Relaxed structures from a DFT study of interstitial O next to interstitial O in HfO2 (P21/c)

They can include metastable forms, forms that only their symmetry keeps from distorting, and reference structures, such as a clean host or a free molecule. Many lattices were held, and may come from another functional. Learned potentials proposed many of the starting structures, and made any amorphous part.

A supercell with the defect (32 Hf and 66 O atoms, charge -2), relaxed in r2SCAN:
98
Lattice="1.7293 0 -10.4475 9.3624 0 5.2101 -5.1136 -10.3633 0.0068" pbc="T T T"
Hf 0.374 -2.388 -9.347
O -1.715 -8.186 -9.226
Hf -2.507 -10.15 -8.893
O -0.688 -5.896 -8.683
O 4.238 -1.038 -8.527
O 1.031 -9.069 -7.971
O 1.064 -3.833 -7.937
O 1.52 -6.544 -7.721
O 1.514 -1.335 -7.705
O -1.751 -9.56 -7.02
O 3.354 -4.313 -7.026
Hf -0.026 -5.371 -6.76
Hf 5.084 -5.401 -6.759
Hf 5.086 -0.255 -6.753
Hf 2.18 -7.995 -6.318
Hf 2.194 -2.802 -6.3
Hf 7.278 -2.815 -6.33
O -1.18 -6.897 -6.096
O 3.875 -6.883 -6.037
O 3.892 -1.719 -5.97
O 0.627 -9.114 -5.359
O 5.566 -9.086 -5.336
O 0.621 -3.916 -5.328
O 5.702 -3.901 -5.342
O 6.176 -6.376 -5.162
O 1.089 -6.437 -5.1
O 1.104 -1.254 -5.115
O 6.213 -1.254 -5.115
O -2.108 -8.687 -4.619
O 2.913 -8.61 -4.41
O 2.921 -3.456 -4.391
O 7.996 -3.427 -4.427
Hf -0.472 -7.575 -4.155
Hf 4.673 -7.552 -4.155
Hf -0.443 -2.367 -4.12
Hf 4.645 -2.351 -4.103
Hf -3.332 -10.074 -3.734
Hf 1.766 -10.137 -3.703
Hf 1.748 -4.973 -3.687
Hf 6.867 -4.959 -3.715
O -1.634 -6.079 -3.403
O 3.465 -6.05 -3.415
O 3.451 -0.862 -3.402
O 8.585 -0.869 -3.418
O 0.253 -9.007 -2.762
O 5.254 -9.024 -2.705
O 0.176 -3.845 -2.706
O 5.297 -3.825 -2.719
O 0.679 -6.504 -2.485
O 5.78 -6.473 -2.531
O 0.699 -1.327 -2.489
O 5.795 -1.304 -2.495
O -2.383 -9.089 -2.214
O 2.538 -9.478 -1.813
O 2.479 -4.346 -1.796
O 7.599 -4.294 -1.803
Hf -0.89 -5.43 -1.486
Hf 4.239 -5.378 -1.53
Hf 9.341 -0.213 -1.522
Hf 4.17 -0.096 -1.546
Hf 6.468 -7.992 -1.186
Hf 1.408 -7.948 -1.092
Hf 1.335 -2.8 -1.082
Hf 6.414 -2.772 -1.079
Hf -3.773 -8.072 -1.002
O 3.128 -1.832 -0.883
O 3.109 -6.875 -0.773
O 8.15 -1.715 -0.801
O -2.095 -6.915 -0.74
O -3.319 -10.068 -0.283
O 0.039 -9.072 -0.138
O 4.891 -9.085 -0.115
O -0.269 -3.948 -0.102
O 4.885 -3.941 -0.105
O -1.979 -9.702 0.095
O 0.242 -6.442 0.118
O 5.423 -6.438 0.097
O 0.128 -1.328 0.129
O 5.374 -1.262 0.135
O 2.189 -8.643 0.845
O 2.062 -3.492 0.786
O 7.192 -3.463 0.817
Hf -1.462 -7.625 1.112
Hf 3.849 -7.545 1.113
Hf 3.778 -2.364 1.064
Hf 0.927 -10.126 1.499
Hf 0.871 -4.989 1.516
Hf 6.019 -4.975 1.524
O 2.619 -6.046 1.8
O 7.739 -0.876 1.804
O 4.462 -9.071 2.535
O 4.436 -3.857 2.483
O 4.932 -6.552 2.731
O 4.918 -1.341 2.709
O 1.618 -9.501 3.416
O 6.737 -4.344 3.434
Hf 8.463 -0.231 3.707
O 7.242 -1.727 4.393

A supercell with the defect (32 Hf and 66 O atoms, charge -2), relaxed in HSE06:
98
Lattice="1.7293 0 -10.4475 9.3624 0 5.2101 -5.1136 -10.3633 0.0068" pbc="T T T"
Hf 0.371 -2.384 -9.349
O -1.712 -8.185 -9.246
Hf -2.503 -10.145 -8.894
O -0.697 -5.907 -8.668
O 4.234 -1.041 -8.52
O 1.041 -9.066 -7.981
O 1.072 -3.833 -7.946
O 1.509 -6.539 -7.709
O 1.505 -1.331 -7.7
O -1.741 -9.543 -7.036
O 3.363 -4.298 -7.041
Hf -0.031 -5.37 -6.758
Hf 5.08 -5.401 -6.757
Hf 5.081 -0.254 -6.754
Hf 2.184 -7.995 -6.319
Hf 2.198 -2.802 -6.301
Hf 7.283 -2.815 -6.33
O -1.19 -6.883 -6.078
O 3.863 -6.866 -6.019
O 3.882 -1.703 -5.958
O 0.637 -9.112 -5.368
O 5.713 -3.895 -5.351
O 5.574 -9.08 -5.344
O 0.633 -3.914 -5.338
O 6.161 -6.371 -5.153
O 1.078 -6.438 -5.09
O 1.093 -1.255 -5.109
O 6.201 -1.253 -5.107
O -2.101 -8.698 -4.624
O 2.923 -8.628 -4.428
O 2.932 -3.471 -4.409
O 8.009 -3.443 -4.444
Hf -0.476 -7.574 -4.154
Hf 4.67 -7.553 -4.157
Hf -0.447 -2.366 -4.121
Hf 4.64 -2.35 -4.105
Hf -3.326 -10.075 -3.734
Hf 1.769 -10.136 -3.704
Hf 1.754 -4.973 -3.687
Hf 6.869 -4.955 -3.714
O -1.64 -6.09 -3.391
O 3.455 -6.068 -3.395
O 3.443 -0.875 -3.389
O 8.575 -0.885 -3.401
O 0.258 -9.01 -2.771
O 5.264 -9.025 -2.708
O 0.189 -3.85 -2.716
O 5.305 -3.827 -2.727
O 0.671 -6.504 -2.475
O 5.774 -6.474 -2.523
O 0.684 -1.331 -2.483
O 5.786 -1.304 -2.488
O -2.384 -9.097 -2.214
O 2.549 -9.46 -1.833
O 2.49 -4.332 -1.812
O 7.608 -4.278 -1.818
Hf -0.893 -5.432 -1.486
Hf 4.236 -5.381 -1.53
Hf 9.338 -0.213 -1.523
Hf 4.169 -0.099 -1.543
Hf 6.471 -7.994 -1.18
Hf 1.412 -7.952 -1.09
Hf 1.339 -2.803 -1.083
Hf 6.417 -2.772 -1.078
Hf -3.769 -8.075 -1.003
O 3.124 -1.83 -0.871
O 3.097 -6.857 -0.753
O 8.139 -1.698 -0.784
O -2.1 -6.91 -0.734
O -3.303 -10.06 -0.273
O 0.051 -9.084 -0.15
O 4.903 -9.085 -0.12
O -0.257 -3.947 -0.112
O 4.896 -3.943 -0.113
O -1.987 -9.709 0.09
O 0.227 -6.444 0.128
O 5.411 -6.441 0.107
O 0.121 -1.323 0.133
O 5.368 -1.272 0.146
O 2.201 -8.66 0.825
O 2.069 -3.504 0.774
O 7.203 -3.479 0.801
Hf -1.469 -7.62 1.113
Hf 3.843 -7.544 1.115
Hf 3.772 -2.364 1.064
Hf 0.93 -10.126 1.496
Hf 0.874 -4.988 1.517
Hf 6.025 -4.973 1.523
O 2.607 -6.062 1.818
O 7.728 -0.892 1.82
O 4.471 -9.075 2.527
O 4.448 -3.86 2.475
O 4.919 -6.552 2.739
O 4.905 -1.341 2.718
O 1.627 -9.484 3.397
O 6.747 -4.33 3.419
Hf 8.459 -0.23 3.706
O 7.231 -1.708 4.412

A supercell with the defect (32 Hf and 66 O atoms, charge -2), relaxed in PBEsol:
98
Lattice="1.7293 0 -10.4475 9.3624 0 5.2101 -5.1136 -10.3633 0.0068" pbc="T T T"
Hf 0.376 -2.382 -9.347
O -1.715 -8.185 -9.229
Hf -2.512 -10.145 -8.89
O -0.691 -5.899 -8.681
O 4.236 -1.033 -8.528
O 1.033 -9.068 -7.964
O 1.064 -3.832 -7.937
O 1.519 -6.547 -7.724
O 1.513 -1.337 -7.708
O -1.748 -9.557 -7.019
O 3.355 -4.316 -7.028
Hf -0.024 -5.377 -6.76
Hf 5.086 -5.406 -6.76
Hf 5.088 -0.258 -6.753
Hf 2.178 -8 -6.318
Hf 2.192 -2.808 -6.3
Hf 7.276 -2.819 -6.331
O -1.184 -6.895 -6.089
O 3.875 -6.884 -6.036
O 3.891 -1.72 -5.972
O 0.627 -9.115 -5.354
O 5.568 -9.09 -5.333
O 0.622 -3.918 -5.327
O 5.703 -3.903 -5.341
O 6.178 -6.377 -5.163
O 1.09 -6.437 -5.103
O 1.104 -1.254 -5.118
O 6.213 -1.253 -5.117
O -2.109 -8.684 -4.615
O 2.915 -8.609 -4.41
O 2.924 -3.456 -4.393
O 7.999 -3.427 -4.429
Hf -0.47 -7.568 -4.154
Hf 4.678 -7.548 -4.155
Hf -0.441 -2.363 -4.121
Hf 4.649 -2.347 -4.104
Hf -3.336 -10.07 -3.732
Hf 1.764 -10.131 -3.704
Hf 1.747 -4.968 -3.688
Hf 6.866 -4.955 -3.716
O -1.636 -6.076 -3.402
O 3.464 -6.049 -3.414
O 3.449 -0.864 -3.403
O 8.584 -0.868 -3.417
O 0.252 -9.005 -2.756
O 5.251 -9.023 -2.702
O 0.178 -3.845 -2.705
O 5.298 -3.825 -2.717
O 0.678 -6.505 -2.488
O 5.781 -6.474 -2.533
O 0.698 -1.328 -2.493
O 5.795 -1.304 -2.498
O -2.383 -9.095 -2.211
O 2.537 -9.48 -1.813
O 2.481 -4.346 -1.797
O 7.602 -4.294 -1.805
Hf -0.888 -5.433 -1.486
Hf 4.242 -5.383 -1.529
Hf 9.343 -0.218 -1.521
Hf 4.172 -0.102 -1.548
Hf 6.464 -7.996 -1.183
Hf 1.404 -7.953 -1.092
Hf 1.333 -2.804 -1.083
Hf 6.411 -2.777 -1.08
Hf -3.772 -8.077 -0.998
O 3.127 -1.832 -0.882
O 3.106 -6.875 -0.772
O 8.148 -1.717 -0.8
O -2.096 -6.914 -0.743
O -3.315 -10.07 -0.277
O 0.031 -9.07 -0.13
O 4.89 -9.086 -0.114
O -0.267 -3.947 -0.101
O 4.884 -3.941 -0.104
O -1.978 -9.698 0.092
O 0.24 -6.442 0.116
O 5.42 -6.436 0.095
O 0.131 -1.325 0.125
O 5.375 -1.259 0.131
O 2.189 -8.645 0.841
O 2.064 -3.489 0.786
O 7.194 -3.463 0.815
Hf -1.459 -7.625 1.109
Hf 3.85 -7.54 1.114
Hf 3.78 -2.357 1.064
Hf 0.925 -10.123 1.501
Hf 0.868 -4.984 1.515
Hf 6.016 -4.969 1.523
O 2.617 -6.046 1.799
O 7.737 -0.876 1.804
O 4.462 -9.07 2.537
O 4.435 -3.856 2.484
O 4.932 -6.553 2.73
O 4.918 -1.342 2.705
O 1.622 -9.501 3.416
O 6.739 -4.343 3.432
Hf 8.467 -0.236 3.707
O 7.241 -1.726 4.395

A supercell with the defect (32 Hf and 66 O atoms, charge -2), relaxed in RPBE:
98
Lattice="1.7293 0 -10.4475 9.3624 0 5.2101 -5.1136 -10.3633 0.0068" pbc="T T T"
Hf 0.371 -2.393 -9.344
O -1.718 -8.182 -9.195
Hf -2.517 -10.155 -8.888
O -0.664 -5.866 -8.717
O 4.23 -1.045 -8.526
O 1.015 -9.07 -7.957
O 1.053 -3.829 -7.926
O 1.535 -6.553 -7.738
O 1.521 -1.342 -7.71
O -1.774 -9.591 -6.99
O 3.334 -4.344 -6.997
Hf -0.02 -5.373 -6.762
Hf 5.087 -5.401 -6.763
Hf 5.086 -0.257 -6.752
Hf 2.174 -7.996 -6.317
Hf 2.19 -2.802 -6.295
Hf 7.269 -2.815 -6.331
O -1.155 -6.928 -6.132
O 3.895 -6.914 -6.071
O 3.909 -1.75 -5.987
O 0.614 -9.119 -5.348
O 5.554 -9.097 -5.323
O 0.606 -3.921 -5.317
O 5.684 -3.911 -5.332
O 6.195 -6.38 -5.174
O 1.105 -6.433 -5.114
O 6.228 -1.251 -5.126
O 1.118 -1.25 -5.12
O -2.121 -8.666 -4.61
O 2.892 -8.574 -4.376
O 2.899 -3.425 -4.355
O 7.965 -3.389 -4.392
Hf -0.469 -7.575 -4.158
Hf 4.673 -7.548 -4.155
Hf -0.438 -2.366 -4.12
Hf 4.65 -2.352 -4.1
Hf -3.337 -10.07 -3.73
Hf 1.765 -10.136 -3.704
Hf 1.742 -4.971 -3.686
Hf 6.868 -4.965 -3.717
O 8.609 -0.833 -3.452
O -1.619 -6.053 -3.43
O 3.483 -6.013 -3.449
O 3.469 -0.837 -3.428
O 0.248 -9.001 -2.751
O 5.233 -9.019 -2.698
O 0.159 -3.837 -2.693
O 5.287 -3.823 -2.708
O 0.688 -6.507 -2.498
O 5.787 -6.471 -2.541
O 0.718 -1.322 -2.498
O 5.812 -1.306 -2.505
O -2.374 -9.072 -2.213
O 2.514 -9.513 -1.777
O 2.455 -4.379 -1.763
O 7.581 -4.33 -1.773
Hf 4.179 -0.092 -1.552
Hf -0.889 -5.427 -1.485
Hf 4.242 -5.374 -1.529
Hf 9.344 -0.214 -1.519
Hf 6.466 -7.99 -1.193
Hf 1.406 -7.943 -1.094
Hf 1.334 -2.796 -1.08
Hf 6.413 -2.775 -1.08
Hf -3.778 -8.072 -0.999
O 3.151 -1.855 -0.919
O -2.088 -6.924 -0.751
O 3.137 -6.911 -0.809
O 8.173 -1.752 -0.835
O -3.324 -10.088 -0.291
O 0.023 -9.054 -0.122
O 4.875 -9.088 -0.106
O -0.286 -3.95 -0.091
O 4.871 -3.943 -0.095
O -1.979 -9.72 0.107
O 0.262 -6.437 0.105
O 5.442 -6.432 0.085
O 0.131 -1.333 0.125
O 5.388 -1.248 0.119
O 2.05 -3.468 0.806
O 7.174 -3.433 0.848
O 2.168 -8.608 0.881
Hf -1.455 -7.627 1.11
Hf 3.856 -7.543 1.112
Hf 3.783 -2.357 1.059
Hf 0.924 -10.123 1.503
Hf 0.869 -4.987 1.514
Hf 6.014 -4.973 1.526
O 2.643 -6.012 1.764
O 7.761 -0.843 1.771
O 4.449 -9.064 2.547
O 4.418 -3.848 2.49
O 4.95 -6.554 2.723
O 4.932 -1.341 2.693
O 1.597 -9.535 3.451
O 6.714 -4.371 3.465
Hf 8.464 -0.236 3.709
O 7.26 -1.764 4.358
